Relaxed structures: P-3m1 PtTe2(0001) on P-4m2 AlInAs2(100) [zincblende (110)]

10 cells of PtTe2(0001) on 6 of AlInAs2(100), with [1-100] along [011]; the film is strained by +3.0% and +0.5% in the plane and −2.4% along its normal. The learned potential PET-MAD placed the film on the substrate, for up to three pairs of terminations. DFT then relaxed up to 6 Å on each side of the interface, with the rest of the substrate held and the rest of the film rigid, and the same atoms of each slab alone.

The strained slab of P-3m1 PtTe2(0001) alone (30 Pt and 60 Te atoms), relaxed in r2SCAN+rVV10:
90
Lattice="4.1398 5.8982 0 -16.5592 11.7964 0 0 0 26.88" pbc="T T F"
Te -1.454 1.132 6.881
Te -4.766 3.491 6.881
Te -1.04 5.261 6.881
Te -8.078 5.851 6.881
Te -4.352 7.62 6.881
Te -11.389 8.21 6.881
Te -7.664 9.979 6.881
Te -14.701 10.569 6.882
Te -10.976 12.338 6.881
Te -14.287 14.698 6.881
Pt -0.088 3.085 8.229
Pt -3.4 5.444 8.229
Pt 0.326 7.214 8.229
Pt -6.712 7.804 8.229
Pt -2.986 9.573 8.229
Pt -10.024 10.163 8.229
Pt -6.298 11.932 8.229
Pt -13.335 12.523 8.229
Pt -9.61 14.292 8.229
Pt -12.922 16.651 8.229
Te -2.453 3.261 9.536
Te 1.273 5.031 9.537
Te -5.765 5.62 9.536
Te -2.039 7.389 9.536
Te -9.077 7.979 9.537
Te -5.351 9.749 9.537
Te -12.389 10.339 9.537
Te -8.663 12.108 9.537
Te -15.7 12.698 9.537
Te -11.974 14.468 9.537
Te -1.511 1.095 12.12
Te -4.822 3.455 12.12
Te -1.097 5.224 12.12
Te -8.134 5.814 12.12
Te -4.409 7.583 12.12
Te -11.446 8.173 12.12
Te -7.72 9.943 12.12
Te -14.758 10.533 12.12
Te -11.032 12.302 12.12
Te -14.344 14.661 12.12
Pt -0.138 3.055 13.448
Pt -3.45 5.414 13.448
Pt 0.276 7.184 13.448
Pt -6.762 7.773 13.448
Pt -3.036 9.543 13.448
Pt -10.074 10.133 13.448
Pt -6.348 11.902 13.448
Pt -13.386 12.492 13.448
Pt -9.66 14.261 13.448
Pt -12.972 16.621 13.448
Te -2.494 3.246 14.775
Te 1.232 5.016 14.775
Te -5.806 5.606 14.775
Te -2.08 7.375 14.775
Te -9.118 7.965 14.775
Te -5.392 9.734 14.775
Te -12.43 10.324 14.775
Te -8.704 12.093 14.775
Te -15.742 12.683 14.775
Te -12.016 14.453 14.775
Te -1.151 5.187 17.367
Te 2.574 6.957 17.367
Te -4.463 7.546 17.367
Te -0.737 9.316 17.367
Te -7.775 9.906 17.367
Te -4.049 11.675 17.367
Te -11.087 12.265 17.367
Te -7.361 14.034 17.367
Te -14.399 14.624 17.367
Te -10.673 16.394 17.367
Pt -0.194 3.02 18.695
Pt -3.505 5.379 18.695
Pt 0.22 7.148 18.695
Pt -6.817 7.738 18.695
Pt -3.091 9.508 18.695
Pt -10.129 10.097 18.695
Pt -6.403 11.867 18.695
Pt -13.441 12.457 18.695
Pt -9.715 14.226 18.695
Pt -13.027 16.585 18.695
Te -2.552 3.207 20.037
Te 1.174 4.976 20.037
Te -5.864 5.566 20.037
Te -2.138 7.335 20.037
Te -9.176 7.925 20.037
Te -5.45 9.694 20.037
Te -12.488 10.284 20.037
Te -8.762 12.054 20.037
Te -15.8 12.644 20.037
Te -12.074 14.413 20.037

The interface (36 Al, 72 As, 36 In, 30 Pt and 60 Te atoms), relaxed in r2SCAN+rVV10:
234
Lattice="4.1398 5.8982 0 -16.5592 11.7964 0 0 0 53.76" pbc="T T F"
As -0.004 1.471 7.407
As -8.284 7.369 7.407
As -4.144 7.369 7.407
As -0.004 7.369 7.407
As -12.423 13.268 7.407
As -8.284 13.268 7.407
Al -2.074 2.555 8.15
Al -10.353 8.453 8.15
Al -6.213 8.454 8.15
Al -2.074 8.453 8.15
Al -14.493 14.352 8.15
Al -10.353 14.352 8.15
In 0.002 0.035 9.639
In -8.278 5.933 9.639
In -4.138 5.933 9.639
In 0.002 5.933 9.639
In -12.418 11.831 9.639
In -8.278 11.831 9.639
As -2.069 4.321 9.817
As 2.07 4.321 9.817
As -10.349 10.22 9.817
As -6.209 10.219 9.817
As -2.069 10.219 9.817
As -10.349 16.118 9.817
As 0 1.577 11.804
As -8.28 7.475 11.804
As -4.14 7.475 11.804
As 0 7.475 11.804
As -12.42 13.373 11.804
As -8.28 13.373 11.804
Al -2.07 2.933 11.859
Al -10.35 8.831 11.859
Al -6.21 8.831 11.859
Al -2.07 8.831 11.859
Al -14.489 14.729 11.859
Al -10.35 14.729 11.859
In 0 0 13.902
As -2.07 4.297 13.902
As 2.07 4.297 13.902
In -8.28 5.898 13.902
In -4.14 5.898 13.902
In 0 5.898 13.902
As -10.35 10.195 13.902
As -6.21 10.195 13.902
As -2.07 10.195 13.902
In -12.419 11.796 13.902
In -8.28 11.796 13.902
As -10.35 16.094 13.902
As 0 1.601 15.972
Al -2.07 2.949 15.972
Al 2.07 2.949 15.972
As -8.28 7.499 15.972
As -4.14 7.499 15.972
As 0 7.499 15.972
Al -10.35 8.847 15.972
Al -6.21 8.847 15.972
Al -2.07 8.847 15.972
As -12.419 13.397 15.972
As -8.28 13.397 15.972
Al -10.35 14.745 15.972
In 0 0 18.042
As -2.07 4.297 18.042
As 2.07 4.297 18.042
In -8.28 5.898 18.042
In -4.14 5.898 18.042
In 0 5.898 18.042
As -10.35 10.195 18.042
As -6.21 10.195 18.042
As -2.07 10.195 18.042
In -12.419 11.796 18.042
In -8.28 11.796 18.042
As -10.35 16.094 18.042
As 0 1.601 20.112
Al -2.07 2.949 20.112
Al 2.07 2.949 20.112
As -8.28 7.499 20.112
As -4.14 7.499 20.112
As 0 7.499 20.112
Al -10.35 8.847 20.112
Al -6.21 8.847 20.112
Al -2.07 8.847 20.112
As -12.419 13.397 20.112
As -8.28 13.397 20.112
Al -10.35 14.745 20.112
In 0 0 22.182
As -2.07 4.297 22.182
As 2.07 4.297 22.182
In -8.28 5.898 22.182
In -4.14 5.898 22.182
In 0 5.898 22.182
As -10.35 10.195 22.182
As -6.21 10.195 22.182
As -2.07 10.195 22.182
In -12.419 11.796 22.182
In -8.28 11.796 22.182
As -10.35 16.094 22.182
As 0 1.601 24.252
Al -2.07 2.949 24.252
Al 2.07 2.949 24.252
As -8.28 7.499 24.252
As -4.14 7.499 24.252
As 0 7.499 24.252
Al -10.35 8.847 24.252
Al -6.21 8.847 24.252
Al -2.07 8.847 24.252
As -12.419 13.397 24.252
As -8.28 13.397 24.252
Al -10.35 14.745 24.252
As -2.084 4.319 26.293
As 2.059 4.313 26.303
In -0.012 5.921 26.329
As -10.374 10.188 26.298
As -6.202 10.178 26.328
As -2.066 10.221 26.318
In -16.552 11.792 26.316
In -12.417 11.813 26.331
In -8.286 11.769 26.301
As -10.34 16.103 26.293
In -8.29 5.914 26.351
In -4.139 5.947 26.369
As 0.02 1.623 28.375
Al -2.039 2.983 28.354
As -8.311 7.55 28.41
As 0.002 7.565 28.414
Al -10.413 8.846 28.363
Al -6.221 8.881 28.445
Al -2.073 8.922 28.416
As -12.389 13.437 28.389
As -8.319 13.366 28.387
Al -14.463 14.763 28.369
Al -10.327 14.798 28.38
As -4.117 7.552 28.48
In 0.055 5.572 30.065
In -8.418 11.4 30.086
In -12.383 17.449 30.182
In -3.945 5.72 30.349
In -12.437 11.708 30.336
As -1.981 4.049 30.525
As 2.135 4.112 30.524
As -10.509 9.957 30.529
As -2.089 10.33 30.465
In -4.276 11.822 30.454
As -10.306 15.961 30.515
As -6.248 10.092 30.566
Te -9.467 6.777 33.116
Te -12.581 13.161 33.076
Te -5.882 8.479 33.233
Te -8.834 14.95 33.231
Te -12.251 17.418 33.242
Te 0.568 3.751 33.29
Te -2.728 6.163 33.286
Te 1.014 7.845 33.252
Te -9.204 10.962 33.304
Te -2.177 10.245 33.373
Pt -8.242 8.736 34.54
Pt -11.63 11.055 34.529
Pt -14.967 13.385 34.546
Pt -11.211 15.166 34.488
Pt -1.754 3.905 34.63
Pt 1.973 5.7 34.605
Pt -4.561 10.479 34.581
Pt -5.001 6.341 34.707
Pt -1.298 8.07 34.658
Pt -7.926 12.862 34.662
Te -13.984 11.207 35.84
Te -0.769 1.755 35.909
Te -0.372 5.848 35.938
Te -7.366 6.547 35.903
Te -10.633 8.909 35.865
Te -6.93 10.676 35.906
Te -10.315 13.022 35.873
Te -13.567 15.305 35.853
Te -4.086 4.097 36.011
Te -3.658 8.323 35.961
Te 0.624 3.757 38.446
Te -2.688 6.116 38.446
Te 1.038 7.886 38.446
Te -6 8.475 38.446
Te -2.274 10.245 38.446
Te -9.312 10.835 38.446
Te -5.586 12.604 38.446
Te -12.623 13.194 38.446
Te -8.898 14.963 38.446
Te -12.21 17.323 38.446
Pt -1.729 3.947 39.774
Pt 1.996 5.716 39.774
Pt -5.041 6.306 39.774
Pt -1.315 8.075 39.774
Pt -8.353 8.665 39.774
Pt -4.627 10.435 39.774
Pt -11.665 11.025 39.774
Pt -7.939 12.794 39.774
Pt -14.977 13.384 39.774
Pt -11.251 15.153 39.774
Te -0.774 1.779 41.1
Te -4.085 4.138 41.1
Te -0.36 5.908 41.1
Te -7.397 6.497 41.1
Te -3.671 8.267 41.1
Te -10.709 8.857 41.1
Te -6.983 10.626 41.1
Te -14.021 11.216 41.1
Te -10.295 12.985 41.1
Te -13.607 15.345 41.1
Te 0.569 3.72 43.693
Te -2.743 6.079 43.693
Te 0.983 7.848 43.693
Te -6.055 8.438 43.693
Te -2.329 10.208 43.693
Te -9.366 10.798 43.693
Te -5.641 12.567 43.693
Te -12.678 13.157 43.693
Te -8.952 14.926 43.693
Te -12.264 17.286 43.693
Pt -1.785 3.911 45.02
Pt 1.941 5.681 45.02
Pt -5.097 6.271 45.02
Pt -1.371 8.04 45.02
Pt -8.409 8.63 45.02
Pt -4.683 10.399 45.02
Pt -11.72 10.989 45.02
Pt -7.995 12.759 45.02
Pt -15.032 13.349 45.02
Pt -11.306 15.118 45.02
Te -0.832 1.739 46.362
Te -4.144 4.098 46.362
Te -0.418 5.868 46.362
Te -7.455 6.458 46.362
Te -3.73 8.227 46.362
Te -10.767 8.817 46.362
Te -7.041 10.586 46.362
Te -14.079 11.176 46.362
Te -10.353 12.946 46.362
Te -13.665 15.305 46.362
